Relaxed structures from a DFT study of a neutral Zn atom on Ga's site in clean GaN(11-20)

They can include metastable forms and reference structures, such as a clean host or a free molecule. Learned potentials proposed many of the starting structures, and made any amorphous part.

A slab (Ga63H16N64Zn, net moment 1 μB), relaxed in r2SCAN+rVV10 with the first 32 atoms held:
144
Lattice="11.0051 0 0 0 10.3482 0 0 0 25" pbc="T T F"
H 1.093 2.071 6
H 6.595 2.071 6
H 4.41 4.658 6
H 9.912 4.658 6
H 1.093 7.245 6
H 6.595 7.245 6
H 4.41 9.832 6
H 9.912 9.832 6
H 4.145 2.281 6.458
H 9.648 2.281 6.458
H 1.357 4.868 6.458
H 6.86 4.868 6.458
H 4.145 7.455 6.458
H 9.648 7.455 6.458
H 1.357 10.042 6.458
H 6.86 10.042 6.458
Ga 3.668 0 7.284
Ga 9.171 0 7.284
N 3.668 1.949 7.284
N 9.171 1.949 7.284
Ga 1.834 2.587 7.284
Ga 7.337 2.587 7.284
N 1.834 4.536 7.284
N 7.337 4.536 7.284
Ga 3.668 5.174 7.284
Ga 9.171 5.174 7.284
N 3.668 7.123 7.284
N 9.171 7.123 7.284
Ga 1.834 7.761 7.284
Ga 7.337 7.761 7.284
N 1.834 9.71 7.284
N 7.337 9.71 7.284
Ga 0.894 0.03 8.865
Ga 6.396 0.03 8.866
N 0.937 1.974 8.891
N 6.439 1.974 8.891
Ga 4.609 2.617 8.866
Ga 10.111 2.617 8.865
N 4.566 4.562 8.892
N 10.069 4.562 8.891
Ga 0.894 5.203 8.865
Ga 6.396 5.203 8.865
N 0.936 7.149 8.891
N 6.439 7.149 8.892
Ga 4.609 7.791 8.865
Ga 10.111 7.791 8.865
N 4.566 9.736 8.892
N 10.068 9.736 8.892
N 1.825 4.564 10.449
N 7.328 4.564 10.45
Ga 3.66 0.028 10.473
Ga 9.162 0.028 10.473
N 3.678 1.977 10.452
N 9.18 1.977 10.452
Ga 1.843 2.614 10.472
Ga 7.345 2.615 10.472
Ga 3.66 5.201 10.474
Ga 9.162 5.201 10.472
N 3.677 7.151 10.45
N 9.18 7.151 10.452
Ga 1.843 7.789 10.471
Ga 7.346 7.788 10.472
N 1.825 9.738 10.452
N 7.327 9.738 10.452
Ga 0.913 0.027 12.047
Ga 6.416 0.027 12.048
Ga 4.59 2.614 12.048
Ga 10.092 2.614 12.048
Ga 0.914 5.199 12.046
Ga 6.416 5.199 12.048
Ga 4.59 7.787 12.044
Ga 10.092 7.787 12.046
N 0.922 1.975 12.056
N 6.424 1.975 12.056
N 4.582 4.562 12.057
N 10.084 4.563 12.055
N 0.921 7.149 12.055
N 6.424 7.149 12.057
N 4.581 9.736 12.058
N 10.083 9.736 12.058
Ga 3.667 0.027 13.649
Ga 9.17 0.026 13.65
N 3.671 1.975 13.639
N 9.172 1.975 13.638
Ga 1.836 2.612 13.648
Ga 7.337 2.616 13.648
N 1.838 4.561 13.631
N 7.333 4.564 13.634
Ga 9.169 5.194 13.65
N 3.67 7.147 13.633
N 9.173 7.147 13.638
Ga 1.836 7.786 13.644
Ga 7.34 7.783 13.645
N 1.833 9.736 13.637
N 7.335 9.733 13.64
Ga 3.674 5.194 13.655
Ga 0.91 0.029 15.215
Ga 6.412 0.031 15.214
N 0.926 1.977 15.235
N 6.429 1.975 15.234
Ga 4.592 2.616 15.221
Ga 10.093 2.617 15.217
N 4.578 4.565 15.246
N 10.089 4.567 15.23
Ga 0.917 5.199 15.209
Ga 6.421 5.188 15.238
N 6.424 7.149 15.237
N 0.931 7.153 15.232
Ga 4.589 7.788 15.205
Ga 10.098 7.789 15.212
N 4.575 9.739 15.241
N 10.076 9.739 15.24
N 3.667 1.969 16.83
N 9.17 1.965 16.833
N 1.834 4.556 16.815
N 7.367 4.554 16.798
N 3.672 7.135 16.819
N 9.174 7.144 16.831
Ga 7.363 7.783 16.829
N 1.834 9.726 16.83
N 7.333 9.727 16.84
Ga 3.647 0.031 16.87
Ga 9.156 0.023 16.876
Ga 1.85 2.613 16.869
Ga 7.352 2.625 16.865
Ga 3.667 5.179 16.9
Ga 9.158 5.19 16.869
Ga 1.848 7.78 16.864
Ga 0.736 0.147 18.208
Ga 6.226 0.173 18.198
Ga 10.268 2.737 18.207
Ga 4.734 2.768 18.234
Ga 0.751 5.313 18.203
Ga 4.718 7.919 18.19
Ga 10.282 7.905 18.202
Zn 6.277 5.159 18.309
N 0.929 1.955 18.416
N 6.412 1.977 18.407
N 10.084 4.547 18.421
N 0.941 7.127 18.416
N 6.387 7.1 18.364
N 4.566 9.724 18.434
N 10.075 9.712 18.423
N 4.478 4.56 18.494

A slab (Ga63H16N64Zn, net moment 1 μB), relaxed in r2SCAN+rVV10 with the first 32 atoms held:
144
Lattice="11.0051 0 0 0 10.3482 0 0 0 25" pbc="T T F"
H 1.093 2.071 6
H 6.595 2.071 6
H 4.41 4.658 6
H 9.912 4.658 6
H 1.093 7.245 6
H 6.595 7.245 6
H 4.41 9.832 6
H 9.912 9.832 6
H 4.145 2.281 6.458
H 9.648 2.281 6.458
H 1.357 4.868 6.458
H 6.86 4.868 6.458
H 4.145 7.455 6.458
H 9.648 7.455 6.458
H 1.357 10.042 6.458
H 6.86 10.042 6.458
Ga 3.668 0 7.284
Ga 9.171 0 7.284
N 3.668 1.949 7.284
N 9.171 1.949 7.284
Ga 1.834 2.587 7.284
Ga 7.337 2.587 7.284
N 1.834 4.536 7.284
N 7.337 4.536 7.284
Ga 3.668 5.174 7.284
Ga 9.171 5.174 7.284
N 3.668 7.123 7.284
N 9.171 7.123 7.284
Ga 1.834 7.761 7.284
Ga 7.337 7.761 7.284
N 1.834 9.71 7.284
N 7.337 9.71 7.284
Ga 0.894 0.03 8.865
Ga 6.397 0.029 8.866
N 0.936 1.974 8.891
N 6.44 1.975 8.893
Ga 4.609 2.617 8.864
Ga 10.111 2.617 8.866
N 4.566 4.561 8.891
N 10.068 4.561 8.892
Ga 0.893 5.204 8.865
Ga 6.397 5.203 8.866
N 0.936 7.148 8.891
N 6.439 7.148 8.891
Ga 4.609 7.791 8.864
Ga 10.111 7.791 8.865
N 4.566 9.736 8.892
N 10.068 9.736 8.892
N 3.678 1.977 10.45
N 3.677 7.151 10.45
Ga 3.66 0.027 10.472
Ga 9.162 0.027 10.473
N 9.18 1.977 10.452
Ga 1.842 2.614 10.471
Ga 7.347 2.615 10.475
N 1.825 4.564 10.451
N 7.327 4.564 10.452
Ga 3.66 5.201 10.471
Ga 9.162 5.201 10.473
N 9.18 7.151 10.451
Ga 1.842 7.789 10.471
Ga 7.345 7.788 10.472
N 1.825 9.738 10.451
N 7.327 9.738 10.453
Ga 0.911 0.026 12.045
Ga 6.417 0.028 12.049
Ga 4.592 2.613 12.044
Ga 10.09 2.614 12.05
Ga 0.911 5.201 12.045
Ga 6.417 5.198 12.049
Ga 4.59 7.788 12.043
Ga 10.09 7.787 12.048
N 0.919 1.975 12.053
N 6.427 1.977 12.063
N 4.582 4.562 12.055
N 10.082 4.562 12.058
N 0.919 7.15 12.054
N 6.424 7.148 12.055
N 4.582 9.737 12.058
N 10.082 9.737 12.057
Ga 3.665 0.025 13.646
N 3.664 1.974 13.627
N 9.176 1.975 13.642
Ga 1.833 2.614 13.641
N 1.833 4.563 13.634
N 7.334 4.561 13.641
Ga 3.667 5.199 13.644
N 3.667 7.149 13.631
N 9.171 7.146 13.637
Ga 1.832 7.785 13.644
Ga 7.338 7.785 13.645
N 1.832 9.735 13.635
N 7.337 9.733 13.638
Ga 9.171 0.026 13.651
Ga 7.342 2.613 13.665
Ga 9.171 5.195 13.653
Ga 0.907 0.03 15.211
Ga 6.41 0.022 15.214
N 0.941 1.979 15.23
N 6.393 1.953 15.216
Ga 4.59 2.619 15.199
Ga 10.095 2.612 15.229
N 4.575 4.568 15.234
N 10.08 4.566 15.24
Ga 0.909 5.201 15.212
Ga 6.42 5.206 15.224
N 0.926 7.152 15.233
N 6.424 7.164 15.232
Ga 4.588 7.788 15.206
Ga 10.092 7.788 15.215
N 4.569 9.737 15.241
N 10.078 9.735 15.236
N 9.234 1.949 16.835
N 3.676 1.968 16.82
N 1.836 4.553 16.827
N 7.335 4.625 16.832
N 3.657 7.137 16.816
N 9.178 7.151 16.836
N 1.828 9.732 16.829
N 7.344 9.725 16.832
Ga 3.643 0.02 16.864
Ga 9.168 0.035 16.875
Ga 1.846 2.608 16.865
Zn 7.384 2.637 16.862
Ga 3.649 5.197 16.858
Ga 9.153 5.196 16.877
Ga 1.84 7.785 16.863
Ga 7.355 7.771 16.866
Ga 6.234 0.041 18.218
Ga 0.739 0.155 18.215
Ga 10.291 2.733 18.199
Ga 4.717 2.766 18.196
Ga 0.74 5.323 18.206
Ga 6.249 5.348 18.195
Ga 4.734 7.888 18.2
Ga 10.274 7.913 18.212
N 6.354 1.895 18.382
N 0.964 1.962 18.437
N 10.083 4.543 18.424
N 4.576 4.569 18.426
N 0.937 7.133 18.419
N 6.42 7.163 18.434
N 4.541 9.702 18.428
N 10.078 9.721 18.433

A slab (Ga63H16N64Zn, net moment 1 μB), relaxed in r2SCAN+rVV10 with the first 32 atoms held:
144
Lattice="11.0051 0 0 0 10.3482 0 0 0 25" pbc="T T F"
H 1.093 2.071 6
H 6.595 2.071 6
H 4.41 4.658 6
H 9.912 4.658 6
H 1.093 7.245 6
H 6.595 7.245 6
H 4.41 9.832 6
H 9.912 9.832 6
H 4.145 2.281 6.458
H 9.648 2.281 6.458
H 1.357 4.868 6.458
H 6.86 4.868 6.458
H 4.145 7.455 6.458
H 9.648 7.455 6.458
H 1.357 10.042 6.458
H 6.86 10.042 6.458
Ga 3.668 0 7.284
Ga 9.171 0 7.284
N 3.668 1.949 7.284
N 9.171 1.949 7.284
Ga 1.834 2.587 7.284
Ga 7.337 2.587 7.284
N 1.834 4.536 7.284
N 7.337 4.536 7.284
Ga 3.668 5.174 7.284
Ga 9.171 5.174 7.284
N 3.668 7.123 7.284
N 9.171 7.123 7.284
Ga 1.834 7.761 7.284
Ga 7.337 7.761 7.284
N 1.834 9.71 7.284
N 7.337 9.71 7.284
Ga 0.893 0.029 8.865
Ga 6.397 0.028 8.868
N 0.934 1.973 8.888
N 6.439 1.974 8.892
Ga 4.608 2.616 8.867
Ga 10.109 2.617 8.868
N 4.566 4.56 8.89
N 10.068 4.561 8.891
Ga 0.893 5.204 8.865
Ga 6.396 5.202 8.868
N 0.936 7.148 8.89
N 6.439 7.147 8.889
Ga 4.609 7.79 8.865
Ga 10.111 7.79 8.866
N 4.566 9.735 8.891
N 10.068 9.735 8.89
N 3.67 1.975 10.444
N 1.825 4.564 10.448
N 3.676 7.149 10.448
N 1.824 9.736 10.449
N 7.33 9.734 10.449
Ga 3.659 0.026 10.472
Ga 9.163 0.027 10.474
N 9.18 1.976 10.454
Ga 1.841 2.616 10.468
Ga 7.348 2.616 10.487
N 7.327 4.562 10.452
Ga 3.66 5.2 10.471
Ga 9.162 5.198 10.476
N 9.18 7.147 10.45
Ga 1.843 7.787 10.471
Ga 7.346 7.787 10.471
Ga 0.912 0.027 12.044
Ga 6.411 0.02 12.047
N 6.383 1.945 12.022
N 0.932 1.974 12.049
Ga 4.586 2.612 12.042
Ga 0.913 5.198 12.045
N 6.419 7.157 12.049
Ga 4.587 7.784 12.043
Ga 10.095 7.786 12.044
Ga 10.095 2.61 12.056
N 4.579 4.561 12.053
N 10.088 4.561 12.055
Ga 6.417 5.203 12.054
N 0.925 7.146 12.055
N 4.574 9.729 12.055
N 10.087 9.73 12.05
Ga 3.666 0.019 13.644
Ga 9.177 0.031 13.646
N 9.231 1.949 13.638
N 3.668 1.97 13.633
Ga 1.834 2.607 13.645
Zn 7.366 2.63 13.635
N 1.834 4.557 13.636
N 7.34 4.62 13.63
Ga 3.668 5.193 13.644
Ga 9.164 5.198 13.645
N 3.669 7.142 13.635
N 9.183 7.154 13.636
Ga 1.836 7.783 13.646
Ga 7.342 7.775 13.643
N 1.831 9.732 13.636
N 7.339 9.727 13.633
Ga 0.913 0.027 15.213
Ga 6.412 0.01 15.205
N 0.943 1.976 15.244
Ga 4.585 2.613 15.203
Ga 10.107 2.611 15.196
N 4.575 4.563 15.237
N 10.085 4.564 15.234
Ga 0.914 5.199 15.211
Ga 6.417 5.203 15.194
N 0.933 7.149 15.238
N 6.427 7.158 15.239
Ga 4.589 7.783 15.21
Ga 10.1 7.787 15.21
N 4.569 9.73 15.235
N 10.084 9.732 15.238
N 6.393 1.942 15.287
N 3.66 1.963 16.826
N 9.185 1.964 16.823
Ga 7.387 2.623 16.842
N 1.836 4.553 16.834
N 7.344 4.558 16.82
N 3.667 7.138 16.832
N 9.176 7.138 16.828
N 1.835 9.724 16.833
N 7.349 9.717 16.821
Ga 3.651 0.017 16.864
Ga 9.165 0.017 16.862
Ga 1.847 2.607 16.872
Ga 3.653 5.193 16.866
Ga 9.165 5.194 16.86
Ga 1.848 7.779 16.87
Ga 7.358 7.773 16.864
Ga 0.738 0.143 18.208
Ga 6.246 0.119 18.182
Ga 4.757 2.738 18.177
Ga 10.277 2.733 18.202
Ga 0.736 5.319 18.207
Ga 6.246 5.319 18.194
Ga 4.766 7.9 18.202
Ga 10.268 7.906 18.206
N 6.429 1.945 18.364
N 0.935 1.952 18.426
N 4.58 4.542 18.419
N 10.073 4.541 18.418
N 0.93 7.129 18.422
N 6.436 7.128 18.418
N 4.576 9.713 18.417
N 10.073 9.717 18.421

A slab (Ga63H16N64Zn, net moment 1 μB), relaxed in r2SCAN+rVV10 with the first 32 atoms held:
144
Lattice="11.0051 0 0 0 10.3482 0 0 0 25" pbc="T T F"
H 1.093 2.071 6
H 6.595 2.071 6
H 4.41 4.658 6
H 9.912 4.658 6
H 1.093 7.245 6
H 6.595 7.245 6
H 4.41 9.832 6
H 9.912 9.832 6
H 4.145 2.281 6.458
H 9.648 2.281 6.458
H 1.357 4.868 6.458
H 6.86 4.868 6.458
H 4.145 7.455 6.458
H 9.648 7.455 6.458
H 1.357 10.042 6.458
H 6.86 10.042 6.458
Ga 3.668 0 7.284
Ga 9.171 0 7.284
N 3.668 1.949 7.284
N 9.171 1.949 7.284
Ga 1.834 2.587 7.284
Ga 7.337 2.587 7.284
N 1.834 4.536 7.284
N 7.337 4.536 7.284
Ga 3.668 5.174 7.284
Ga 9.171 5.174 7.284
N 3.668 7.123 7.284
N 9.171 7.123 7.284
Ga 1.834 7.761 7.284
Ga 7.337 7.761 7.284
N 1.834 9.71 7.284
N 7.337 9.71 7.284
Ga 0.894 0.029 8.866
Ga 6.397 0.03 8.866
N 0.937 1.974 8.892
N 6.44 1.974 8.892
Ga 4.609 2.616 8.866
Ga 10.111 2.616 8.867
N 4.565 4.561 8.89
N 10.069 4.561 8.891
Ga 0.894 5.203 8.866
Ga 6.395 5.204 8.863
N 0.937 7.148 8.892
N 6.439 7.149 8.891
Ga 4.609 7.791 8.865
Ga 10.111 7.79 8.866
N 4.566 9.735 8.891
N 10.069 9.735 8.892
N 1.827 4.563 10.449
N 7.327 4.564 10.441
N 7.329 9.737 10.45
Ga 3.662 0.026 10.473
Ga 9.163 0.028 10.474
N 3.678 1.975 10.452
N 9.181 1.977 10.454
Ga 1.843 2.613 10.474
Ga 7.345 2.616 10.475
Ga 3.662 5.2 10.474
Ga 9.161 5.199 10.475
N 3.679 7.149 10.451
N 9.181 7.15 10.452
Ga 1.844 7.788 10.472
Ga 7.346 7.787 10.474
N 1.827 9.737 10.451
Ga 0.915 0.024 12.047
Ga 6.418 0.026 12.047
Ga 4.591 2.612 12.048
Ga 0.916 5.2 12.046
Ga 4.593 7.781 12.047
Ga 10.094 7.785 12.049
N 0.923 1.972 12.058
N 6.424 1.972 12.057
Ga 10.092 2.614 12.052
N 4.582 4.561 12.056
N 10.09 4.562 12.054
Ga 6.423 5.197 12.054
N 0.924 7.149 12.056
N 6.427 7.149 12.056
N 4.583 9.732 12.056
N 10.087 9.735 12.057
Ga 3.67 0.018 13.647
N 3.671 1.965 13.635
N 9.179 1.97 13.643
Ga 1.838 2.61 13.65
N 7.366 4.545 13.587
N 1.826 4.558 13.632
N 3.671 7.143 13.635
N 9.179 7.147 13.639
Ga 1.838 7.779 13.649
N 1.834 9.73 13.637
N 7.343 9.741 13.632
Ga 9.176 0.022 13.651
Ga 7.338 2.618 13.654
Ga 3.674 5.188 13.659
Ga 9.167 5.195 13.656
Ga 7.34 7.783 13.653
Ga 0.915 0.022 15.216
Ga 6.42 0.018 15.216
N 0.932 1.973 15.24
N 6.436 1.97 15.245
Ga 4.593 2.614 15.217
Ga 10.096 2.611 15.222
N 4.525 4.537 15.238
N 10.081 4.561 15.247
Ga 0.915 5.192 15.219
Zn 6.423 5.187 15.231
N 0.931 7.145 15.238
N 6.443 7.211 15.241
Ga 4.606 7.773 15.209
Ga 10.096 7.779 15.22
N 4.577 9.736 15.237
N 10.082 9.732 15.241
N 3.671 1.951 16.836
N 9.182 1.957 16.842
N 1.834 4.546 16.838
N 3.671 7.128 16.823
N 9.181 7.133 16.841
N 1.839 9.718 16.829
N 7.346 9.724 16.838
Ga 3.656 0.006 16.871
Ga 9.166 0.012 16.879
Ga 1.855 2.601 16.874
Ga 7.359 2.602 16.887
N 7.379 4.523 16.905
Ga 3.66 5.175 16.858
Ga 9.163 5.184 16.895
Ga 1.855 7.772 16.869
Ga 7.359 7.766 16.869
Ga 0.747 0.133 18.211
Ga 6.24 0.117 18.213
Ga 4.767 2.716 18.21
Ga 10.281 2.725 18.218
Ga 0.758 5.315 18.223
Ga 6.259 5.298 18.205
Ga 4.769 7.878 18.198
Ga 10.28 7.896 18.214
N 0.942 1.942 18.424
N 6.427 1.927 18.426
N 4.58 4.53 18.413
N 10.104 4.535 18.44
N 0.947 7.128 18.427
N 6.438 7.117 18.423
N 4.573 9.691 18.418
N 10.085 9.707 18.427

A slab (Ga63H16N64Zn, net moment 1 μB), relaxed in r2SCAN+rVV10 with the first 32 atoms held:
144
Lattice="11.0051 0 0 0 10.3482 0 0 0 25" pbc="T T F"
H 1.093 2.071 6
H 6.595 2.071 6
H 4.41 4.658 6
H 9.912 4.658 6
H 1.093 7.245 6
H 6.595 7.245 6
H 4.41 9.832 6
H 9.912 9.832 6
H 4.145 2.281 6.458
H 9.648 2.281 6.458
H 1.357 4.868 6.458
H 6.86 4.868 6.458
H 4.145 7.455 6.458
H 9.648 7.455 6.458
H 1.357 10.042 6.458
H 6.86 10.042 6.458
Ga 3.668 0 7.284
Ga 9.171 0 7.284
N 3.668 1.949 7.284
N 9.171 1.949 7.284
Ga 1.834 2.587 7.284
Ga 7.337 2.587 7.284
N 1.834 4.536 7.284
N 7.337 4.536 7.284
Ga 3.668 5.174 7.284
Ga 9.171 5.174 7.284
N 3.668 7.123 7.284
N 9.171 7.123 7.284
Ga 1.834 7.761 7.284
Ga 7.337 7.761 7.284
N 1.834 9.71 7.284
N 7.337 9.71 7.284
Ga 0.896 0.029 8.866
Ga 6.397 0.028 8.866
N 0.938 1.975 8.894
N 6.438 1.968 8.889
Ga 4.612 2.616 8.865
Ga 10.11 2.617 8.868
N 4.566 4.562 8.889
N 10.072 4.563 8.892
Ga 0.897 5.207 8.866
Ga 6.403 5.202 8.872
N 0.938 7.15 8.894
N 6.442 7.15 8.892
Ga 4.612 7.787 8.866
Ga 10.11 7.79 8.867
N 4.566 9.732 8.891
N 10.071 9.735 8.892
N 3.68 1.971 10.45
N 7.352 4.538 10.401
N 7.335 9.746 10.448
Ga 3.665 0.025 10.473
Ga 9.167 0.027 10.476
N 9.188 1.974 10.457
Ga 1.849 2.615 10.474
Ga 7.344 2.618 10.472
N 1.822 4.564 10.45
Ga 3.671 5.201 10.477
Ga 9.156 5.203 10.482
N 3.681 7.151 10.455
N 9.184 7.151 10.456
Ga 1.848 7.788 10.475
Ga 7.34 7.79 10.482
N 1.827 9.737 10.453
Ga 4.597 2.611 12.048
Ga 4.607 7.788 12.047
Ga 0.92 0.026 12.05
Ga 6.425 0.019 12.053
N 0.929 1.977 12.062
N 6.432 1.97 12.064
Ga 10.096 2.615 12.052
N 4.531 4.534 12.055
N 10.09 4.564 12.064
Ga 0.922 5.201 12.053
Zn 6.441 5.211 12.063
N 0.928 7.15 12.062
N 6.435 7.21 12.065
Ga 10.094 7.785 12.052
N 4.582 9.743 12.059
N 10.091 9.736 12.061
N 3.679 1.97 13.647
N 9.187 1.972 13.644
N 1.844 4.563 13.644
N 3.681 7.149 13.643
N 9.184 7.149 13.647
Ga 7.34 7.786 13.648
N 1.841 9.736 13.641
Ga 3.679 0.022 13.654
Ga 9.181 0.025 13.656
Ga 1.847 2.612 13.652
Ga 7.345 2.621 13.659
N 7.371 4.54 13.7
Ga 3.694 5.2 13.653
Ga 9.172 5.198 13.664
Ga 1.846 7.785 13.652
N 7.348 9.744 13.65
Ga 0.923 0.028 15.221
Ga 6.427 0.028 15.225
N 0.94 1.98 15.243
Ga 4.605 2.615 15.221
Ga 10.104 2.618 15.22
N 4.591 4.567 15.248
Ga 0.93 5.205 15.228
Ga 6.44 5.199 15.228
N 0.941 7.155 15.244
Ga 4.607 7.786 15.219
Ga 10.104 7.788 15.222
N 4.587 9.737 15.243
N 10.091 9.74 15.246
N 6.439 1.974 15.252
N 10.102 4.568 15.252
N 6.445 7.154 15.251
N 3.682 1.969 16.838
N 9.183 1.969 16.838
N 1.853 4.556 16.84
N 3.682 7.142 16.837
N 9.185 7.142 16.84
N 1.849 9.73 16.835
N 7.351 9.728 16.842
Ga 3.667 0.022 16.876
Ga 9.168 0.022 16.88
Ga 1.864 2.609 16.877
Ga 7.363 2.61 16.883
N 7.352 4.556 16.862
Ga 3.672 5.196 16.882
Ga 9.17 5.194 16.886
Ga 1.865 7.784 16.877
Ga 7.365 7.781 16.882
Ga 0.752 0.146 18.214
Ga 6.252 0.145 18.217
Ga 4.779 2.733 18.217
Ga 10.283 2.732 18.215
Ga 0.756 5.321 18.218
Ga 6.254 5.321 18.231
Ga 4.778 7.908 18.215
Ga 10.284 7.907 18.215
N 0.946 1.956 18.426
N 6.445 1.954 18.432
N 4.585 4.543 18.433
N 10.095 4.542 18.432
N 0.947 7.132 18.427
N 6.445 7.133 18.434
N 4.583 9.718 18.427
N 10.091 9.717 18.428
